Relaxed point defects in WSe4HfCl2 (C2)

Each is one defect in a periodic cell, named by the atoms that it adds and removes. Nearby atoms may have rearranged, and its site needn't be the most stable one. Unless it was free, the lattice is the bulk crystal's, which may come from another functional.

Cl in place of one W atom (Cl25Hf12Se48W11, charge +2, atomic moments summing to 0.7 μB), relaxed in r2SCAN+rVV10:
96
Lattice="-9.8027 -5.8771 0.0111 -9.8027 5.8771 0.0111 2.5949 0 -19.7535" pbc="T T T"
W -7.174 -4.714 -19.733
W -12.107 -1.878 -19.73
W -8.905 -1.944 -19.722
W -5.439 -1.9 -19.735
W -2.24 -1.848 -19.735
W -10.478 0.968 -19.717
W -3.831 1.028 -19.742
W -13.665 1.146 -19.727
W -0.638 1.067 -19.741
Cl -8.092 1.718 -19.701
W -8.728 4.189 -19.725
W -5.504 4.214 -19.74
Se -5.536 0.088 -18.19
Se -7.143 -2.796 -18.078
Se -3.828 -2.838 -18.051
Se -12.117 0.068 -18.064
Se -2.229 0.061 -18.057
Se 0.992 0.194 -18.062
Se -15.303 0.251 -18.054
Se -10.381 3.031 -18.081
Se -3.933 3.003 -18.106
Se -10.517 -2.914 -18.048
Se -8.924 -0.152 -18.008
Se -7.034 3.401 -17.98
Se -4.141 -0.576 -15.321
Se -10.576 -0.622 -15.196
Se -7.317 5.247 -15.192
Cl -5.307 -3.964 -14.619
Cl -8.554 -3.141 -14.58
Cl -8.559 1.919 -14.586
Cl -2.03 1.932 -14.621
Cl -11.844 2.725 -14.618
Cl -5.306 2.748 -14.604
Se -12.539 -0.617 -13.924
Se -6.004 -0.611 -13.926
Se 0.524 -0.61 -13.94
Hf -7.347 -4.766 -13.08
Hf -4.084 -2.358 -13.134
Hf -10.608 -2.342 -13.08
Hf -10.612 1.115 -13.093
Hf -4.084 1.137 -13.131
Hf -7.35 3.538 -13.075
Se -2.155 -0.614 -12.421
Se -15.201 -0.612 -12.288
Se -8.674 -0.609 -12.279
Cl -9.405 -3.982 -11.609
Cl -12.672 -3.147 -11.624
Cl -6.127 -3.121 -11.637
Cl -12.678 1.917 -11.632
Cl -6.127 1.897 -11.626
Cl -9.414 2.752 -11.616
Se -10.601 -0.61 -10.963
Se -4.015 -0.617 -11.012
Se -17.113 -0.611 -10.945
Se -13.011 -0.721 -8.77
Se -6.446 -0.726 -8.768
Se -9.738 5.161 -8.783
Cl -7.634 -4.078 -8.123
Cl -10.904 -3.244 -8.133
Cl -4.366 -3.236 -8.116
Cl -10.913 1.8 -8.132
Cl -4.363 1.787 -8.122
Cl -7.632 2.632 -8.136
Se -14.89 -0.727 -7.386
Se -8.366 -0.722 -7.442
Se -1.827 -0.722 -7.425
Hf -9.691 -4.867 -6.657
Hf -9.688 3.419 -6.664
Hf -12.951 -2.462 -6.648
Hf -6.429 -2.45 -6.64
Hf -12.957 1.013 -6.64
Hf -6.427 1.006 -6.646
Se -17.565 -0.723 -5.828
Se -11.024 -0.724 -5.846
Se -4.51 -0.727 -5.793
Cl -8.477 1.811 -5.154
Cl -11.731 -4.073 -5.142
Cl -8.475 -3.261 -5.145
Cl -15.011 1.804 -5.129
Cl -11.735 2.621 -5.147
Cl -5.196 2.624 -5.148
Se -12.921 -0.73 -4.491
Se -6.469 -0.704 -4.512
Se -9.683 5.122 -4.518
Se -13.107 -2.909 -1.653
Se -6.423 -2.834 -1.668
Se -11.494 -0.121 -1.66
Se -4.82 0.062 -1.661
Se -1.597 0.182 -1.676
Se -9.638 3.368 -1.717
Se -9.748 -2.792 -1.629
Se -14.698 0.07 -1.643
Se -17.896 0.257 -1.639
Se -12.979 3.023 -1.604
Se -6.534 3.005 -1.624
Se -8.119 0.078 -1.539

Cl in place of one W atom (Cl25Hf12Se48W11, charge -6, atomic moments summing to 0.8 μB), relaxed in r2SCAN+rVV10:
96
Lattice="-9.8027 -5.8771 0.0111 -9.8027 5.8771 0.0111 2.5949 0 -19.7535" pbc="T T T"
W -7.237 -5.712 -19.733
W -5.441 -2.992 -19.733
W -8.962 -2.868 -19.717
W -10.507 -0.058 -19.703
W -13.729 0.014 -19.724
W -0.753 0.148 -19.742
Cl -6.243 0.728 -19.703
W -12.064 2.931 -19.726
W -2.375 2.979 -19.739
W -5.714 3.125 -19.74
W -8.859 3.237 -19.72
Se -7.227 -3.792 -18.095
Se -8.885 -0.963 -18.056
Se -2.301 -0.98 -18.088
Se -15.399 -0.853 -18.062
Se 0.879 -0.714 -18.082
Se -10.402 1.963 -18.109
Se -4.028 1.974 -18.106
Se -10.576 -3.845 -18.034
Se -5.396 -1.288 -17.98
Se -12.161 -1.002 -18.041
Se -13.642 1.89 -18.047
Se -7.393 2.522 -17.887
Se -17.02 -0.055 -14.953
Se -10.508 -0.064 -14.982
Se -3.939 -0.047 -14.963
Cl -11.747 -3.36 -14.352
Cl -5.206 -3.363 -14.363
Cl -8.476 -2.622 -14.364
Cl -8.483 2.509 -14.354
Cl -11.74 3.253 -14.362
Cl -5.207 3.258 -14.361
Se -5.991 -0.052 -13.697
Se 0.529 -0.052 -13.695
Se -12.527 -0.049 -13.675
Hf -7.27 -4.26 -12.844
Hf -10.526 -1.717 -12.842
Hf -3.989 -1.718 -12.848
Hf -10.527 1.61 -12.84
Hf -3.991 1.616 -12.84
Hf -7.269 4.156 -12.843
Se -15.07 -0.052 -12.159
Se -8.52 -0.056 -12.181
Se -1.976 -0.053 -12.176
Cl -9.333 -3.393 -11.416
Cl -12.597 -2.586 -11.41
Cl -6.065 -2.588 -11.423
Cl -12.597 2.485 -11.414
Cl -6.066 2.486 -11.419
Cl -9.333 3.287 -11.415
Se -17.156 -0.052 -10.653
Se -10.613 -0.052 -10.652
Se -4.088 -0.053 -10.666
Se -6.406 -0.05 -9.093
Se 0.135 -0.051 -9.095
Se -12.932 -0.048 -9.086
Cl -7.689 -3.389 -8.335
Cl -10.958 -2.586 -8.33
Cl -4.423 -2.584 -8.336
Cl -10.957 2.488 -8.325
Cl -4.425 2.491 -8.341
Cl -7.691 3.294 -8.333
Se -1.962 -0.05 -7.591
Se -15.043 -0.048 -7.564
Se -8.492 -0.049 -7.577
Hf -9.758 -4.258 -6.908
Hf -13.032 -1.713 -6.903
Hf -6.49 -1.716 -6.908
Hf -13.032 1.616 -6.902
Hf -6.489 1.621 -6.913
Hf -9.758 4.161 -6.901
Se -11.034 -0.049 -6.055
Se -4.487 -0.044 -6.078
Se -17.556 -0.049 -6.046
Cl -11.815 -3.359 -5.391
Cl -5.275 -3.358 -5.389
Cl -8.548 -2.616 -5.393
Cl -8.543 2.515 -5.391
Cl -11.82 3.261 -5.385
Cl -5.28 3.261 -5.39
Se -13.062 -0.055 -4.767
Se -6.521 -0.047 -4.787
Se -0.009 -0.045 -4.793
Se -7.953 -1.288 -1.815
Se -9.98 2.53 -1.849
Se -6.439 -3.98 -1.662
Se -3.364 2.039 -1.676
Se -9.832 -3.783 -1.609
Se -14.738 -0.987 -1.646
Se -4.881 -0.989 -1.646
Se -1.711 -0.727 -1.648
Se -12.988 1.947 -1.571
Se -6.634 1.978 -1.626
Se -8.193 5.027 -1.644
Se -11.41 -0.928 -1.532
W -6.56 -0.109 -0.002

Cl in place of one Se atom (Cl25Hf12Se47W12, charge +1), relaxed in r2SCAN+rVV10:
96
Lattice="-9.8027 -5.8771 0.0111 -9.8027 5.8771 0.0111 2.5949 0 -19.7535" pbc="T T T"
W -7.202 -5.807 -19.736
W -12.097 -2.87 -19.727
W -8.836 -2.869 -19.734
W -5.572 -2.869 -19.74
W -2.304 -2.87 -19.736
W -13.734 0.081 -19.72
W -10.473 0.073 -19.73
W -7.203 0.075 -19.737
W -3.934 0.074 -19.737
W -0.672 0.079 -19.742
W -8.835 3.009 -19.732
W -5.573 3.007 -19.732
Se -10.463 -3.857 -18.073
Se -7.201 -3.855 -18.086
Se -15.368 -0.919 -18.076
Se -12.099 -0.922 -18.078
Se -8.829 -0.921 -18.083
Se -5.576 -0.924 -18.091
Se -2.298 -0.917 -18.088
Se -13.738 2.026 -18.068
Se -10.469 2.02 -18.077
Se -7.201 2.017 -18.077
Se -3.931 2.023 -18.085
Se -8.841 4.955 -18.09
Se -17.001 -0.062 -15.158
Se -3.976 -0.053 -15.111
Se -10.495 -0.049 -15.044
Cl -11.714 -3.4 -14.493
Cl -5.191 -3.344 -14.543
Cl -8.425 -2.601 -14.499
Cl -8.434 2.499 -14.493
Cl -5.187 3.241 -14.547
Cl -11.712 3.299 -14.495
Se -5.898 -0.049 -13.78
Se 0.695 -0.047 -13.848
Se -12.492 -0.048 -13.664
Hf -7.156 -4.223 -13.034
Hf -10.505 -1.811 -12.979
Hf -3.949 -1.765 -12.996
Hf -10.503 1.714 -12.975
Hf -3.948 1.664 -12.994
Hf -7.157 4.122 -13.034
Se -14.892 -0.052 -12.456
Se -8.547 -0.05 -12.231
Se -2.004 -0.05 -12.21
Cl -9.221 -3.406 -11.538
Cl -12.501 -2.621 -11.483
Cl -5.978 -2.63 -11.518
Cl -12.501 2.523 -11.483
Cl -5.979 2.527 -11.519
Cl -9.221 3.309 -11.534
Cl -17.18 -0.048 -10.99
Se -10.427 -0.05 -10.867
Se -3.912 -0.051 -10.865
Se -13.126 -0.047 -8.86
Se -6.571 -0.046 -8.86
Se -0.07 -0.047 -8.866
Cl -7.748 -3.411 -8.204
Cl -11.02 -2.568 -8.189
Cl -4.485 -2.571 -8.199
Cl -11.02 2.477 -8.188
Cl -4.485 2.481 -8.198
Cl -7.749 3.319 -8.205
Se -15.019 -0.046 -7.499
Se -8.485 -0.047 -7.53
Se -1.956 -0.046 -7.485
Hf -9.808 -4.205 -6.718
Hf -13.072 -1.77 -6.709
Hf -6.54 -1.778 -6.725
Hf -13.072 1.678 -6.712
Hf -6.54 1.686 -6.728
Hf -9.807 4.113 -6.715
Se -17.668 -0.045 -5.909
Se -11.135 -0.044 -5.916
Se -4.606 -0.044 -5.924
Cl -11.847 -3.388 -5.213
Cl -5.315 -3.391 -5.226
Cl -8.584 -2.576 -5.227
Cl -8.58 2.482 -5.231
Cl -11.852 3.295 -5.209
Cl -5.319 3.298 -5.221
Se 0.015 -0.051 -4.605
Se -13.059 -0.049 -4.594
Se -6.539 -0.049 -4.616
Se -9.801 -3.857 -1.636
Se -6.533 -3.859 -1.641
Se -14.705 -0.918 -1.623
Se -11.429 -0.922 -1.628
Se -8.168 -0.917 -1.633
Se -4.896 -0.923 -1.633
Se -1.635 -0.919 -1.64
Se -13.07 2.023 -1.627
Se -9.801 2.022 -1.638
Se -6.533 2.023 -1.633
Se -3.266 2.02 -1.648
Se -8.156 4.954 -1.626

Cl in place of one Se atom (Cl25Hf12Se47W12, charge -1), relaxed in r2SCAN+rVV10:
96
Lattice="-9.8027 -5.8771 0.0111 -9.8027 5.8771 0.0111 2.5949 0 -19.7535" pbc="T T T"
W -7.202 -5.814 -19.739
W -12.102 -2.875 -19.734
W -2.304 -2.879 -19.742
W -13.735 0.067 -19.728
W -10.468 0.062 -19.736
W -3.936 0.064 -19.744
W -5.572 2.998 -19.739
Se -10.465 -3.865 -18.078
Se -7.2 -3.864 -18.086
Se -15.365 -0.929 -18.076
Se -12.102 -0.931 -18.077
Se -8.828 -0.933 -18.091
Se -5.576 -0.934 -18.095
Se -2.297 -0.927 -18.093
Se -13.735 2.011 -18.069
Se -10.467 2.011 -18.08
Se -7.202 2.008 -18.078
Se -3.932 2.014 -18.089
Se -8.841 4.944 -18.087
Se -16.989 -0.032 -15.092
Se -10.333 -0.028 -15.1
Se -3.985 -0.033 -15.116
Cl -11.685 -3.423 -14.513
Cl -5.168 -3.333 -14.497
Cl -8.366 -2.612 -14.453
Cl -5.165 3.27 -14.501
Cl -11.68 3.36 -14.517
Cl -8.369 2.552 -14.447
Se -12.532 -0.028 -13.899
Se -5.897 -0.03 -13.771
Se 0.709 -0.029 -13.785
Hf -10.501 -1.727 -13.059
Hf -10.501 1.669 -13.054
Hf -3.94 -1.746 -13.004
Hf -3.94 1.686 -13.001
Hf -7.124 -4.251 -12.921
Hf -7.124 4.191 -12.922
Se -14.868 -0.031 -12.368
Se -8.552 -0.03 -12.179
Se -1.984 -0.031 -12.223
Cl -9.266 -3.344 -11.537
Cl -12.535 -2.557 -11.55
Cl -5.982 -2.551 -11.489
Cl -12.536 2.498 -11.55
Cl -5.982 2.491 -11.489
Cl -9.264 3.285 -11.533
Cl -17.371 -0.03 -10.86
Se -10.522 -0.032 -10.923
Se -3.886 -0.031 -10.863
Se -13.103 -0.037 -8.874
Se -6.555 -0.037 -8.857
Se -0.106 -0.036 -8.915
Cl -7.749 -3.391 -8.214
Cl -11.022 -2.557 -8.21
Cl -4.477 -2.553 -8.2
Cl -11.022 2.485 -8.209
Cl -4.477 2.48 -8.197
Cl -7.748 3.32 -8.216
Se -15.022 -0.037 -7.533
Se -8.483 -0.037 -7.537
Se -1.966 -0.037 -7.481
Hf -9.813 -4.204 -6.753
Hf -9.813 4.132 -6.752
Hf -6.54 -1.756 -6.733
Hf -13.069 -1.745 -6.738
Hf -13.07 1.673 -6.74
Hf -6.541 1.683 -6.734
Se -17.667 -0.035 -5.95
Se -11.121 -0.035 -5.925
Se -4.603 -0.034 -5.894
Cl -8.586 2.502 -5.25
Cl -11.845 -3.37 -5.235
Cl -5.318 -3.393 -5.245
Cl -8.589 -2.576 -5.246
Cl -11.849 3.295 -5.231
Cl -5.323 3.319 -5.24
Se -13.055 -0.04 -4.615
Se -6.559 -0.041 -4.616
Se 0.021 -0.04 -4.632
Se -3.268 2.01 -1.655
Se -9.8 -3.867 -1.643
Se -6.532 -3.869 -1.648
Se -14.705 -0.927 -1.631
Se -11.428 -0.934 -1.638
Se -8.17 -0.929 -1.64
Se -4.893 -0.934 -1.641
Se -1.635 -0.928 -1.647
Se -13.069 2.013 -1.635
Se -9.802 2.012 -1.647
Se -6.534 2.015 -1.642
Se -8.158 4.943 -1.634
W -11.431 -2.88 0.012
W -8.163 -2.881 0.009
W -9.799 0.067 0.01
W -3.263 0.068 0.006
W -11.431 2.999 0.015
